Relaxed structures from a DFT study of these cases:
- Mo(CO)6 adsorbed on a full inhibitor layer of 3-hexyne (bound by hexyne → C6H9* + ½ H2; 3.4 per nm²) on bare W(110)
- the reaction Mo(CO)6 → Mo(CO)5* + CO* at a full inhibitor layer of 3-hexyne (bound by hexyne → C6H9* + ½ H2; 3.4 per nm²) on bare W(110)
- Mo(CO)6 adsorbed on a full inhibitor layer of 3-hexyne (bound by hexyne → C6H9* + ½ H2; 3.4 per nm²), less one molecule per cell, on bare W(110)

They can include metastable forms and reference structures, such as a clean host or a free molecule. Learned potentials proposed many of the starting structures, and made any amorphous part.

A slab (C36H45MoO6W84), relaxed in r2SCAN+rVV10 with the first 42 atoms held:
172
Lattice="12.9382 0 0 -5.9863 11.47 0 0 0 30" pbc="T T F"
W 3.862 0.273 6
W 11.586 0.819 6
W 6.373 1.365 6
W 1.159 1.912 6
W 8.883 2.458 6
W 3.669 3.004 6
W -1.545 3.55 6
W 6.179 4.096 6
W 0.965 4.643 6
W 8.69 5.189 6
W 3.476 5.735 6
W -1.738 6.281 6
W 5.986 6.827 6
W 0.772 7.374 6
W 8.497 7.92 6
W 3.283 8.466 6
W -1.931 9.012 6
W 5.793 9.558 6
W 0.579 10.104 6
W -4.635 10.651 6
W 3.09 11.197 6
W 0 0 8.235
W 7.724 0.546 8.235
W 2.51 1.092 8.235
W 10.235 1.639 8.235
W 5.021 2.185 8.235
W -0.193 2.731 8.235
W 7.531 3.277 8.235
W 2.317 3.823 8.235
W 10.042 4.37 8.235
W 4.828 4.916 8.235
W -0.386 5.462 8.235
W 7.338 6.008 8.235
W 2.124 6.554 8.235
W -3.09 7.101 8.235
W 4.635 7.647 8.235
W -0.579 8.193 8.235
W 7.145 8.739 8.235
W 1.931 9.285 8.235
W -3.283 9.832 8.235
W 4.441 10.378 8.235
W -0.772 10.924 8.235
W 8.518 7.915 10.442
W -4.638 10.645 10.431
W 3.851 0.293 10.476
W 11.558 0.803 10.493
W 6.365 1.364 10.473
W 1.156 1.919 10.481
W 8.882 2.435 10.466
W 3.673 3.023 10.454
W -1.542 3.554 10.477
W 6.174 4.084 10.485
W 0.971 4.654 10.49
W 8.688 5.172 10.467
W 3.472 5.738 10.462
W -1.733 6.292 10.456
W 5.989 6.822 10.483
W 0.775 7.374 10.473
W 3.303 8.471 10.514
W -1.925 9.024 10.484
W 5.808 9.561 10.461
W 0.576 10.101 10.475
W 3.069 11.186 10.486
W 2.519 1.1 12.617
W 10.038 4.369 12.603
W 7.358 6.011 12.647
W -3.091 7.066 12.629
W 7.12 8.737 12.619
W -3.308 9.838 12.629
W 0.065 0.044 12.681
W 7.737 0.523 12.674
W 10.199 1.674 12.675
W 4.971 2.182 12.741
W -0.208 2.739 12.677
W 7.545 3.281 12.666
W 2.329 3.822 12.673
W 4.83 4.942 12.657
W -0.415 5.445 12.676
W 2.163 6.572 12.74
W 4.658 7.66 12.697
W -0.584 8.179 12.67
W -0.771 10.971 12.733
W 1.883 9.268 12.757
W 4.464 10.384 12.764
C -1.616 9.552 14.098
C 6.234 10.175 14.131
C 5.896 3.501 14.154
C 0.597 3.986 14.225
C 6.561 4.753 14.195
C 1.256 5.244 14.156
C -2.385 8.365 14.177
C 2.797 10.575 14.224
C 9.42 0.38 14.252
C 5.548 8.932 14.274
C -0.939 10.52 14.922
C 6.873 11.22 14.9
C 5.201 2.552 14.984
C 1.8 6.306 14.971
C 2.312 9.486 15.036
H 3.011 8.66 15.066
H 7.445 6.395 15.235
H 1.051 7.046 15.245
H 0.026 10.154 15.209
H -4.12 10.362 15.237
H 10.357 2.006 15.295
H -3.233 6.742 15.296
H 12.177 0.457 15.355
H 5.83 1.764 15.386
H -0.254 2.39 15.383
H 3.394 3.638 15.395
C 9.815 1.076 15.541
C 6.958 5.439 15.49
C -2.813 7.741 15.498
H 3.587 0.459 15.614
C 0.234 3.356 15.563
H 3.734 5.676 15.73
H 4.788 7.505 15.69
C 5.455 8.368 15.686
H 8.74 4.262 15.82
H -1.545 4.551 15.842
C -4.877 10.941 15.771
H 7.848 1.897 15.869
C 4.143 3.053 15.932
H 6.448 7.972 15.915
H -3.64 8.329 15.911
H 6.048 5.711 16.033
C -1.665 11.238 16.019
H 1.572 0.409 16.088
H 10.523 0.451 16.087
H 1.164 3.12 16.095
C 2.781 6.064 16.09
H -0.842 7.079 16.051
C 8.641 1.416 16.443
H 3.627 2.237 16.439
C -0.667 4.235 16.417
C 7.883 4.639 16.387
C 1.62 9.572 16.384
C -1.683 7.605 16.506
H 0.924 8.743 16.529
H 4.18 9.903 16.549
H 5.013 0.339 16.641
H 2.969 6.996 16.628
H 1.078 10.496 16.567
H 4.57 3.698 16.712
H -0.14 5.133 16.739
H -5.135 10.381 16.681
H -2.193 10.54 16.682
H 7.357 3.785 16.813
H 2.393 5.346 16.826
H -1.331 8.582 16.836
C 5.07 9.335 16.798
H 8.237 0.519 16.907
H 5.871 10.044 16.993
H 8.955 2.097 17.237
H 8.252 5.26 17.207
H 2.367 9.487 17.182
H -1.009 3.697 17.303
H -2.007 7.036 17.379
H 4.876 8.781 17.722
O 12.282 1.098 18.075
O 7.914 8.105 18.263
C -0.161 0.381 18.814
C 7.828 9.031 18.928
O 3.569 0.283 19.298
C -3.43 11.342 19.624
Mo -5.269 10.628 20.213
C 5.804 9.953 20.741
O 4.762 9.576 21.013
C 0.559 0.68 21.581
C -4.389 9.475 21.666
O 0.469 1.518 22.351
O -3.902 8.842 22.482

A slab (C36H45MoO6W84), relaxed in r2SCAN+rVV10 with the first 42 atoms held:
172
Lattice="12.9382 0 0 -5.9863 11.47 0 0 0 30" pbc="T T F"
W 3.862 0.273 6
W 11.586 0.819 6
W 6.373 1.365 6
W 1.159 1.912 6
W 8.883 2.458 6
W 3.669 3.004 6
W -1.545 3.55 6
W 6.179 4.096 6
W 0.965 4.643 6
W 8.69 5.189 6
W 3.476 5.735 6
W -1.738 6.281 6
W 5.986 6.827 6
W 0.772 7.374 6
W 8.497 7.92 6
W 3.283 8.466 6
W -1.931 9.012 6
W 5.793 9.558 6
W 0.579 10.104 6
W -4.635 10.651 6
W 3.09 11.197 6
W 0 0 8.235
W 7.724 0.546 8.235
W 2.51 1.092 8.235
W 10.235 1.639 8.235
W 5.021 2.185 8.235
W -0.193 2.731 8.235
W 7.531 3.277 8.235
W 2.317 3.823 8.235
W 10.042 4.37 8.235
W 4.828 4.916 8.235
W -0.386 5.462 8.235
W 7.338 6.008 8.235
W 2.124 6.554 8.235
W -3.09 7.101 8.235
W 4.635 7.647 8.235
W -0.579 8.193 8.235
W 7.145 8.739 8.235
W 1.931 9.285 8.235
W -3.283 9.832 8.235
W 4.441 10.378 8.235
W -0.772 10.924 8.235
W 8.518 7.915 10.443
W -4.638 10.645 10.432
W 3.851 0.293 10.476
W 11.557 0.803 10.493
W 6.366 1.364 10.473
W 1.156 1.919 10.481
W 8.882 2.435 10.467
W 3.673 3.023 10.453
W -1.542 3.554 10.477
W 6.174 4.084 10.485
W 0.971 4.654 10.49
W 8.688 5.172 10.467
W 3.472 5.738 10.461
W -1.733 6.292 10.456
W 5.989 6.823 10.483
W 0.776 7.374 10.473
W 3.303 8.471 10.514
W -1.924 9.024 10.484
W 5.808 9.561 10.461
W 0.576 10.101 10.474
W 3.069 11.186 10.487
W 2.519 1.1 12.617
W 10.038 4.369 12.602
W 7.358 6.01 12.647
W -3.091 7.066 12.631
W 7.121 8.735 12.618
W -3.307 9.837 12.629
W 0.067 0.042 12.681
W 7.737 0.524 12.674
W 10.199 1.674 12.676
W 4.97 2.182 12.74
W -0.208 2.738 12.676
W 7.545 3.282 12.666
W 2.328 3.822 12.672
W 4.83 4.942 12.657
W -0.415 5.445 12.676
W 2.163 6.572 12.741
W 4.658 7.66 12.696
W -0.583 8.179 12.67
W -0.771 10.972 12.732
W 1.884 9.269 12.757
W 4.464 10.385 12.765
C -1.608 9.551 14.101
C 6.235 10.173 14.13
C 5.894 3.503 14.151
C 0.597 3.985 14.223
C 6.561 4.755 14.198
C 1.256 5.243 14.156
C -2.382 8.367 14.178
C 2.798 10.575 14.227
C 9.419 0.38 14.256
C 5.547 8.931 14.272
C -0.938 10.525 14.922
C 6.884 11.211 14.901
C 5.199 2.553 14.981
C 1.798 6.306 14.972
C 2.31 9.482 15.034
H 3.009 8.657 15.061
H 1.048 7.043 15.245
H 0.032 10.174 15.207
H -4.11 10.35 15.227
H 10.314 2.036 15.286
H 7.457 6.371 15.273
H -3.235 6.742 15.289
H 12.195 0.454 15.358
H 5.829 1.767 15.385
H -0.257 2.386 15.375
H 3.398 3.648 15.39
C 9.821 1.081 15.541
C 6.957 5.418 15.505
C -2.816 7.741 15.495
H 3.582 0.46 15.61
C 0.233 3.351 15.559
H 3.732 5.679 15.734
H 4.773 7.508 15.684
C 5.446 8.366 15.682
H 8.724 4.214 15.818
H -1.548 4.539 15.85
C -4.869 10.918 15.769
C 4.139 3.054 15.927
H 6.435 7.961 15.914
H -3.645 8.328 15.904
H 7.814 1.771 15.953
H 6.046 5.689 16.049
C -1.67 11.242 16.017
H 1.576 0.38 16.106
H 10.574 0.484 16.058
H 1.163 3.109 16.089
C 2.777 6.063 16.093
H -0.851 7.072 16.063
H 3.615 2.239 16.426
C -0.666 4.225 16.419
C 7.865 4.582 16.388
C 1.612 9.561 16.38
C 8.668 1.359 16.493
C -1.693 7.603 16.51
H 0.899 8.745 16.509
H 4.182 9.917 16.536
H 5.006 0.343 16.641
H 2.962 6.995 16.633
H 1.09 10.494 16.573
H 4.566 3.693 16.714
H -0.14 5.124 16.742
H -5.129 10.339 16.667
H -2.197 10.542 16.679
H 7.326 3.72 16.779
H 2.389 5.343 16.826
H -1.339 8.58 16.841
C 5.063 9.337 16.793
H 8.354 0.446 16.992
H 5.87 10.037 16.995
H 8.231 5.172 17.231
H 2.355 9.447 17.179
H 8.971 2.076 17.258
H -1.001 3.684 17.306
H -2.026 7.038 17.383
H 4.854 8.786 17.715
O 12.364 1.067 18.101
O 7.918 8.031 18.22
C -0.102 0.325 18.83
C 7.832 8.947 18.899
O 3.632 0.103 19.372
C -3.385 11.188 19.672
Mo -5.256 10.521 20.213
C 5.794 9.875 20.696
O 4.737 9.518 20.938
C 0.592 0.548 21.611
C -4.437 9.313 21.657
O 0.519 1.369 22.401
O -3.983 8.649 22.467

A slab (C36H45MoO6W84), relaxed in r2SCAN+rVV10 with the first 42 atoms held:
172
Lattice="12.9382 0 0 -5.9863 11.47 0 0 0 30" pbc="T T F"
W 3.862 0.273 6
W 11.586 0.819 6
W 6.373 1.365 6
W 1.159 1.912 6
W 8.883 2.458 6
W 3.669 3.004 6
W -1.545 3.55 6
W 6.179 4.096 6
W 0.965 4.643 6
W 8.69 5.189 6
W 3.476 5.735 6
W -1.738 6.281 6
W 5.986 6.827 6
W 0.772 7.374 6
W 8.497 7.92 6
W 3.283 8.466 6
W -1.931 9.012 6
W 5.793 9.558 6
W 0.579 10.104 6
W -4.635 10.651 6
W 3.09 11.197 6
W 0 0 8.235
W 7.724 0.546 8.235
W 2.51 1.092 8.235
W 10.235 1.639 8.235
W 5.021 2.185 8.235
W -0.193 2.731 8.235
W 7.531 3.277 8.235
W 2.317 3.823 8.235
W 10.042 4.37 8.235
W 4.828 4.916 8.235
W -0.386 5.462 8.235
W 7.338 6.008 8.235
W 2.124 6.554 8.235
W -3.09 7.101 8.235
W 4.635 7.647 8.235
W -0.579 8.193 8.235
W 7.145 8.739 8.235
W 1.931 9.285 8.235
W -3.283 9.832 8.235
W 4.441 10.378 8.235
W -0.772 10.924 8.235
W 3.69 3.004 10.431
W 1.003 4.639 10.448
W 3.48 5.735 10.437
W 8.487 7.946 10.404
W -4.645 10.656 10.416
W 3.864 0.277 10.48
W 11.549 0.806 10.484
W 6.374 1.372 10.48
W 1.155 1.91 10.468
W 8.888 2.456 10.504
W -1.521 3.571 10.493
W 6.168 4.078 10.471
W 8.684 5.171 10.512
W -1.734 6.287 10.479
W 5.987 6.829 10.478
W 0.767 7.356 10.495
W 3.299 8.465 10.507
W -1.933 9.009 10.491
W 5.795 9.571 10.454
W 0.562 10.086 10.485
W 3.061 11.186 10.482
W 2.52 1.084 12.598
W -0.175 2.722 12.65
W 2.35 3.788 12.629
W 4.836 4.926 12.623
W 7.33 6.033 12.608
W -3.2 7.164 12.636
W 7.111 8.769 12.612
W -3.322 9.847 12.645
W 0.039 0.052 12.658
W 7.718 0.469 12.664
W 10.21 1.641 12.693
W 4.987 2.144 12.738
W -0.289 5.432 12.69
W 2.23 6.541 12.729
W 4.672 7.677 12.691
W 1.877 9.204 12.739
W -0.811 10.934 12.736
W 7.53 3.226 12.761
W -0.574 8.166 12.788
W 4.437 10.392 12.759
W 10.108 4.4 12.852
C -2.025 5.996 13.89
C 5.72 3.607 14.145
C 6.205 10.217 14.131
C 9.208 3.349 14.221
C 0.612 3.947 14.239
C 6.514 4.79 14.181
C 1.469 5.076 14.154
C 2.69 10.54 14.197
C 9.402 0.303 14.302
C -2.695 8.655 14.32
C 5.566 8.951 14.297
C -1.515 9.48 14.258
O -0.87 6.542 14.374
C 5.178 2.533 14.946
C 1.952 6.193 14.932
C 6.779 11.322 14.877
O 8.331 2.924 14.967
C 2.278 9.372 14.965
C -0.968 10.519 15.041
H 0.11 10.567 15.004
H 3.1 8.674 15.05
H 12.024 0.535 15.268
H 3.331 3.546 15.333
H 1.143 6.807 15.321
H -4.174 10.662 15.274
H 5.933 1.912 15.423
H 8.191 5.224 15.425
H 6.978 6.469 15.398
H -0.114 2.372 15.497
C 7.11 5.39 15.451
H 3.971 5.636 15.466
H 8.607 7.926 15.462
C 0.005 3.46 15.555
H -1.014 3.861 15.584
C 9.737 0.742 15.728
H 10.276 1.689 15.722
H 5.146 7.395 15.72
C -3.308 8.26 15.656
C 5.599 8.384 15.719
H 3.321 1.865 15.833
C 3.94 2.76 15.777
C -4.979 11.184 15.788
C 3.076 6.056 15.927
H 6.664 8.227 15.932
H 10.438 0.004 16.111
H 1.373 0.707 16.07
H -2.738 6.2 16.147
H 0.539 8.621 16.063
H 7.597 0.801 16.157
C 1.417 9.252 16.217
H 3.325 7.036 16.334
H -3.393 9.167 16.257
C -1.527 11.045 16.325
H -2.578 11.31 16.274
C -2.617 7.216 16.532
H -1.546 7.387 16.648
H 1.071 10.196 16.625
H 5.014 0.445 16.673
C 8.546 0.815 16.695
H -5.205 10.644 16.719
H 4.182 3.058 16.807
H 5.486 4.94 16.843
C 6.573 4.883 16.779
H 2.805 5.423 16.778
H 4.009 9.48 16.751
H 1.743 3.474 16.871
C 0.712 3.823 16.854
C 5.052 9.202 16.883
H 6.876 3.857 16.979
H 0.708 4.902 17.009
H 2.013 8.778 17.003
H 5.63 10.112 17.036
H -1.424 10.273 17.101
H 8.576 1.733 17.277
H 2.57 11.449 17.394
H 6.894 5.553 17.61
H -3.027 7.342 17.56
H 0.186 3.361 17.69
H 5.131 8.612 17.8
O 10.583 3.149 17.898
C 9.935 4.086 18.051
Mo 8.862 5.745 18.532
C 7.873 7.402 19.193
O 7.344 8.318 19.639
C -2.678 6.146 19.798
C 7.993 4.714 19.919
O -1.851 6.375 20.571
O 7.493 4.105 20.762

A slab (C30H36MoO6W84), relaxed in r2SCAN+rVV10 with the first 42 atoms held:
157
Lattice="12.9382 0 0 -5.9863 11.47 0 0 0 30" pbc="T T F"
W 3.862 0.273 6
W 11.586 0.819 6
W 6.373 1.365 6
W 1.159 1.912 6
W 8.883 2.458 6
W 3.669 3.004 6
W -1.545 3.55 6
W 6.179 4.096 6
W 0.965 4.643 6
W 8.69 5.189 6
W 3.476 5.735 6
W -1.738 6.281 6
W 5.986 6.827 6
W 0.772 7.374 6
W 8.497 7.92 6
W 3.283 8.466 6
W -1.931 9.012 6
W 5.793 9.558 6
W 0.579 10.104 6
W -4.635 10.651 6
W 3.09 11.197 6
W 0 0 8.235
W 7.724 0.546 8.235
W 2.51 1.092 8.235
W 10.235 1.639 8.235
W 5.021 2.185 8.235
W -0.193 2.731 8.235
W 7.531 3.277 8.235
W 2.317 3.823 8.235
W 10.042 4.37 8.235
W 4.828 4.916 8.235
W -0.386 5.462 8.235
W 7.338 6.008 8.235
W 2.124 6.554 8.235
W -3.09 7.101 8.235
W 4.635 7.647 8.235
W -0.579 8.193 8.235
W 7.145 8.739 8.235
W 1.931 9.285 8.235
W -3.283 9.832 8.235
W 4.441 10.378 8.235
W -0.772 10.924 8.235
W 6.362 1.368 10.447
W 3.673 3.028 10.428
W -1.722 6.26 10.45
W 8.5 7.916 10.449
W 5.797 9.58 10.45
W 3.854 0.277 10.478
W 11.564 0.808 10.48
W 1.166 1.906 10.489
W 8.889 2.454 10.457
W -1.511 3.561 10.484
W 6.18 4.102 10.487
W 0.986 4.652 10.485
W 8.687 5.185 10.471
W 3.482 5.74 10.462
W 5.994 6.844 10.509
W 0.777 7.353 10.48
W 3.3 8.477 10.504
W -1.935 9.006 10.481
W 0.571 10.102 10.457
W -4.632 10.625 10.478
W 3.064 11.197 10.463
W 7.709 0.536 12.613
W 2.524 1.086 12.618
W 10.225 1.662 12.63
W 2.322 3.828 12.641
W -3.041 7.002 12.597
W 0.05 0.036 12.704
W 4.975 2.183 12.659
W -0.193 2.73 12.663
W 7.507 3.303 12.651
W 9.985 4.281 12.699
W 4.842 4.939 12.683
W 7.308 5.993 12.741
W 2.189 6.574 12.733
W 4.631 7.68 12.674
W -0.551 8.272 12.679
W 7.129 8.757 12.709
W 1.894 9.282 12.74
W -3.308 9.794 12.719
W 4.449 10.394 12.742
W -0.761 10.983 12.691
W -0.439 5.51 12.808
C -3.959 8.236 14.035
C 9.37 0.45 14.196
C 5.783 3.465 14.163
C 0.643 3.985 14.199
C 1.301 5.245 14.167
C -2.076 5.628 14.188
C 6.164 10.215 14.177
C 2.796 10.627 14.181
C 6.568 4.648 14.332
O 7.789 7.596 14.316
C 5.427 9.003 14.25
C -1.041 9.454 14.323
O 10.212 4.606 14.724
O -0.983 10.658 14.746
C 5.205 2.328 14.87
C 6.804 11.255 14.948
C 1.955 6.217 14.993
C 2.187 9.65 15.022
H 5.94 1.621 15.249
H 10.499 1.981 15.194
H -0.394 2.396 15.171
Mo -2.032 7.7 15.203
H 2.79 8.774 15.226
H 3.255 3.109 15.346
H 1.309 7.02 15.327
H 12.095 0.509 15.358
H 8.069 2.529 15.443
H -4.297 10.251 15.433
C 9.761 1.204 15.459
C 0.312 3.195 15.454
H 3.878 5.381 15.548
H 4.386 7.595 15.463
C 5.199 8.315 15.58
C 3.978 2.396 15.744
H 1.219 2.659 15.749
H 8.118 4.751 15.745
C 7.062 5.033 15.721
H 3.511 1.408 15.782
H 7.067 6.117 15.804
H 6.092 7.719 15.776
C -4.973 10.985 15.865
C 2.967 5.766 16.015
H 0.797 10.985 16.005
H 1.584 0.427 16.05
H 10.269 0.52 16.145
C 8.612 1.909 16.16
C 1.337 10.061 16.191
H -1.178 4.464 16.397
C -2.316 9.176 16.527
H 0.608 9.3 16.461
H 7.912 1.202 16.603
C -0.254 3.949 16.647
H 2.565 4.964 16.645
C -3.211 6.769 16.551
C -0.653 7.209 16.559
H 4.128 9.914 16.602
H 3.239 6.58 16.689
H 4.209 2.688 16.776
C 4.94 9.214 16.785
H -5.294 10.606 16.843
H 8.994 2.563 16.946
C 6.356 4.448 16.936
H 6.406 3.361 16.957
H 0.461 4.678 17.022
H 5.306 4.739 16.978
H 5.829 9.782 17.049
H 1.98 10.21 17.068
O -2.415 9.974 17.344
H -0.465 3.241 17.452
O 9.158 6.358 17.459
O 0.004 7.011 17.489
H 4.667 8.6 17.646
H 6.844 4.825 17.837

A slab (C30H36MoO6W84), relaxed in r2SCAN+rVV10 with the first 42 atoms held:
157
Lattice="12.9382 0 0 -5.9863 11.47 0 0 0 30" pbc="T T F"
W 3.862 0.273 6
W 11.586 0.819 6
W 6.373 1.365 6
W 1.159 1.912 6
W 8.883 2.458 6
W 3.669 3.004 6
W -1.545 3.55 6
W 6.179 4.096 6
W 0.965 4.643 6
W 8.69 5.189 6
W 3.476 5.735 6
W -1.738 6.281 6
W 5.986 6.827 6
W 0.772 7.374 6
W 8.497 7.92 6
W 3.283 8.466 6
W -1.931 9.012 6
W 5.793 9.558 6
W 0.579 10.104 6
W -4.635 10.651 6
W 3.09 11.197 6
W 0 0 8.235
W 7.724 0.546 8.235
W 2.51 1.092 8.235
W 10.235 1.639 8.235
W 5.021 2.185 8.235
W -0.193 2.731 8.235
W 7.531 3.277 8.235
W 2.317 3.823 8.235
W 10.042 4.37 8.235
W 4.828 4.916 8.235
W -0.386 5.462 8.235
W 7.338 6.008 8.235
W 2.124 6.554 8.235
W -3.09 7.101 8.235
W 4.635 7.647 8.235
W -0.579 8.193 8.235
W 7.145 8.739 8.235
W 1.931 9.285 8.235
W -3.283 9.832 8.235
W 4.441 10.378 8.235
W -0.772 10.924 8.235
W 6.362 1.368 10.447
W 3.673 3.028 10.428
W -1.719 6.259 10.446
W 3.855 0.278 10.478
W 11.563 0.807 10.479
W 1.166 1.906 10.489
W 8.888 2.453 10.456
W -1.511 3.561 10.483
W 6.18 4.103 10.489
W 0.986 4.652 10.485
W 8.687 5.185 10.47
W 3.482 5.741 10.462
W 5.994 6.844 10.51
W 0.777 7.352 10.481
W 8.5 7.916 10.45
W 3.299 8.477 10.504
W -1.935 9.006 10.479
W 5.798 9.58 10.452
W 0.571 10.102 10.457
W -4.631 10.625 10.478
W 3.063 11.196 10.463
W 7.704 0.537 12.614
W 2.524 1.087 12.615
W 10.225 1.661 12.628
W 2.321 3.831 12.641
W -3.043 7.002 12.591
W 0.048 0.037 12.704
W 4.975 2.184 12.661
W -0.192 2.729 12.662
W 7.504 3.304 12.652
W 9.985 4.28 12.693
W 4.84 4.94 12.684
W 7.307 5.995 12.747
W 2.19 6.575 12.734
W 4.63 7.682 12.674
W -0.553 8.27 12.676
W 7.134 8.755 12.713
W 1.894 9.285 12.741
W -3.31 9.793 12.717
W 4.448 10.395 12.74
W -0.764 10.983 12.694
W -0.443 5.513 12.814
C -3.954 8.21 14.035
C 9.369 0.453 14.194
C 5.779 3.469 14.164
C 0.643 3.986 14.2
C 1.302 5.245 14.167
C -2.08 5.599 14.201
C 5.423 9.006 14.25
C 6.164 10.215 14.175
C 2.793 10.631 14.178
C 6.567 4.65 14.335
O 7.779 7.601 14.329
C -1.062 9.442 14.314
O 10.208 4.577 14.726
O -1.037 10.646 14.744
C 5.204 2.329 14.871
C 6.805 11.255 14.947
C 1.962 6.215 14.992
C 2.176 9.656 15.019
H 10.502 1.979 15.196
H -0.396 2.402 15.179
Mo -2.019 7.658 15.203
H 2.778 8.783 15.239
H 5.941 1.626 15.252
H 3.255 3.11 15.347
H 1.32 7.02 15.327
H 12.098 0.506 15.365
H 8.07 2.53 15.443
H -4.289 10.255 15.409
C 9.761 1.203 15.459
C 0.314 3.198 15.457
H 3.887 5.38 15.543
H 4.377 7.601 15.462
C 5.192 8.319 15.579
C 3.977 2.396 15.743
H 1.221 2.659 15.748
H 8.118 4.737 15.747
C 7.065 5.029 15.725
H 3.507 1.407 15.778
H 7.082 6.114 15.811
H 6.084 7.721 15.776
C -4.968 10.979 15.856
C 2.975 5.76 16.012
H 0.779 11.006 15.969
H 1.584 0.421 16.054
H 10.267 0.516 16.144
C 8.613 1.911 16.16
C 1.314 10.082 16.174
H -1.171 4.466 16.411
H 0.579 9.327 16.444
C -2.356 9.127 16.525
H 7.914 1.205 16.605
H 2.575 4.956 16.639
C -3.143 6.677 16.557
C -0.624 7.223 16.56
H 4.111 9.909 16.607
C -0.242 3.956 16.653
H 3.246 6.573 16.688
H 4.207 2.685 16.776
C 4.933 9.219 16.784
H -5.282 10.581 16.829
H 8.997 2.566 16.945
C 6.357 4.447 16.94
H 6.401 3.359 16.96
H 0.473 4.69 17.016
H 5.309 4.744 16.984
H 5.818 9.798 17.04
H 1.947 10.241 17.057
O -2.474 9.918 17.346
H -0.442 3.251 17.464
O 9.262 6.22 17.465
O 0.038 7.039 17.489
H 4.675 8.604 17.649
H 6.849 4.82 17.841

A slab (C30H36MoO6W84), relaxed in r2SCAN+rVV10 with the first 42 atoms held:
157
Lattice="12.9382 0 0 -5.9863 11.47 0 0 0 30" pbc="T T F"
W 3.862 0.273 6
W 11.586 0.819 6
W 6.373 1.365 6
W 1.159 1.912 6
W 8.883 2.458 6
W 3.669 3.004 6
W -1.545 3.55 6
W 6.179 4.096 6
W 0.965 4.643 6
W 8.69 5.189 6
W 3.476 5.735 6
W -1.738 6.281 6
W 5.986 6.827 6
W 0.772 7.374 6
W 8.497 7.92 6
W 3.283 8.466 6
W -1.931 9.012 6
W 5.793 9.558 6
W 0.579 10.104 6
W -4.635 10.651 6
W 3.09 11.197 6
W 0 0 8.235
W 7.724 0.546 8.235
W 2.51 1.092 8.235
W 10.235 1.639 8.235
W 5.021 2.185 8.235
W -0.193 2.731 8.235
W 7.531 3.277 8.235
W 2.317 3.823 8.235
W 10.042 4.37 8.235
W 4.828 4.916 8.235
W -0.386 5.462 8.235
W 7.338 6.008 8.235
W 2.124 6.554 8.235
W -3.09 7.101 8.235
W 4.635 7.647 8.235
W -0.579 8.193 8.235
W 7.145 8.739 8.235
W 1.931 9.285 8.235
W -3.283 9.832 8.235
W 4.441 10.378 8.235
W -0.772 10.924 8.235
W 6.366 1.378 10.436
W 3.674 3.032 10.425
W -1.714 6.257 10.442
W 3.862 0.273 10.491
W 11.566 0.803 10.48
W 1.168 1.904 10.493
W 8.887 2.453 10.455
W -1.508 3.557 10.48
W 6.179 4.11 10.494
W 0.985 4.651 10.486
W 8.686 5.186 10.468
W 3.482 5.743 10.463
W 5.995 6.848 10.52
W 0.776 7.35 10.48
W 8.495 7.919 10.461
W 3.299 8.476 10.495
W -1.935 8.995 10.479
W 5.8 9.578 10.466
W 0.573 10.106 10.464
W -4.63 10.616 10.479
W 3.068 11.198 10.459
W 7.679 0.544 12.608
W 2.518 1.115 12.593
W 10.225 1.649 12.625
W 2.317 3.842 12.639
W -3.069 6.991 12.593
W 0.05 0.027 12.702
W 4.98 2.196 12.662
W -0.194 2.724 12.664
W 7.494 3.309 12.656
W 9.983 4.27 12.676
W 4.835 4.944 12.688
W 2.177 6.578 12.733
W 4.627 7.686 12.671
W -0.584 8.265 12.679
W 1.898 9.285 12.714
W 4.442 10.391 12.733
W -0.762 11.021 12.677
W -0.465 5.516 12.83
W 7.306 5.99 12.775
W 7.202 8.737 12.762
W -3.28 9.798 12.75
C -3.986 8.064 14.09
C -1.458 9.362 14.126
C 2.727 10.658 14.147
C 9.368 0.448 14.186
C 5.761 3.478 14.175
C 0.643 3.985 14.197
C 1.299 5.246 14.165
C 5.396 9.004 14.239
C 6.161 10.2 14.17
C -2.107 5.506 14.252
C 6.566 4.646 14.359
O 7.705 7.574 14.414
O -1.94 10.571 14.416
O 10.192 4.459 14.72
C 5.182 2.339 14.883
C 2.031 9.688 14.95
C 6.795 11.238 14.946
C 1.973 6.212 14.986
H 10.47 1.977 15.218
H -0.408 2.399 15.164
Mo -2.02 7.472 15.249
H 5.925 1.656 15.288
H 3.223 3.111 15.328
H 1.34 7.024 15.32
H 2.634 8.879 15.349
H 12.09 0.495 15.358
C 0.315 3.184 15.447
H 4.251 7.657 15.413
H -4.34 10.183 15.432
C 9.739 1.187 15.462
H 8.042 2.502 15.451
H 3.903 5.383 15.54
H 0.446 11.041 15.506
C 5.101 8.327 15.56
C 3.948 2.411 15.745
H 1.216 2.63 15.722
H 3.484 1.421 15.797
H 8.114 4.7 15.773
C 7.065 5.006 15.755
H 5.953 7.681 15.781
H 7.098 6.089 15.856
C 0.966 10.164 15.901
C -4.989 10.943 15.861
H 1.602 0.365 16.04
C 2.982 5.748 16.006
H 10.249 0.498 16.142
H 0.218 9.397 16.088
C 8.57 1.861 16.159
H -1.175 4.412 16.446
H 7.863 1.133 16.556
H 2.583 4.93 16.616
C -2.971 6.398 16.629
C -0.538 7.221 16.552
C -2.48 8.924 16.571
H 4.015 9.914 16.592
C -0.225 3.929 16.658
H 3.24 6.551 16.698
H 4.168 2.724 16.773
C 4.848 9.234 16.761
H -5.321 10.58 16.841
H 1.407 10.435 16.868
H 8.926 2.489 16.979
H 6.382 3.33 16.975
C 6.353 4.418 16.965
H 0.479 4.686 16.999
H 5.31 4.73 17.017
H 5.732 9.823 17.001
O -2.667 9.688 17.404
H -0.38 3.22 17.475
O 9.498 5.841 17.521
O 0.162 7.112 17.468
H 4.608 8.621 17.633
H 6.854 4.774 17.867
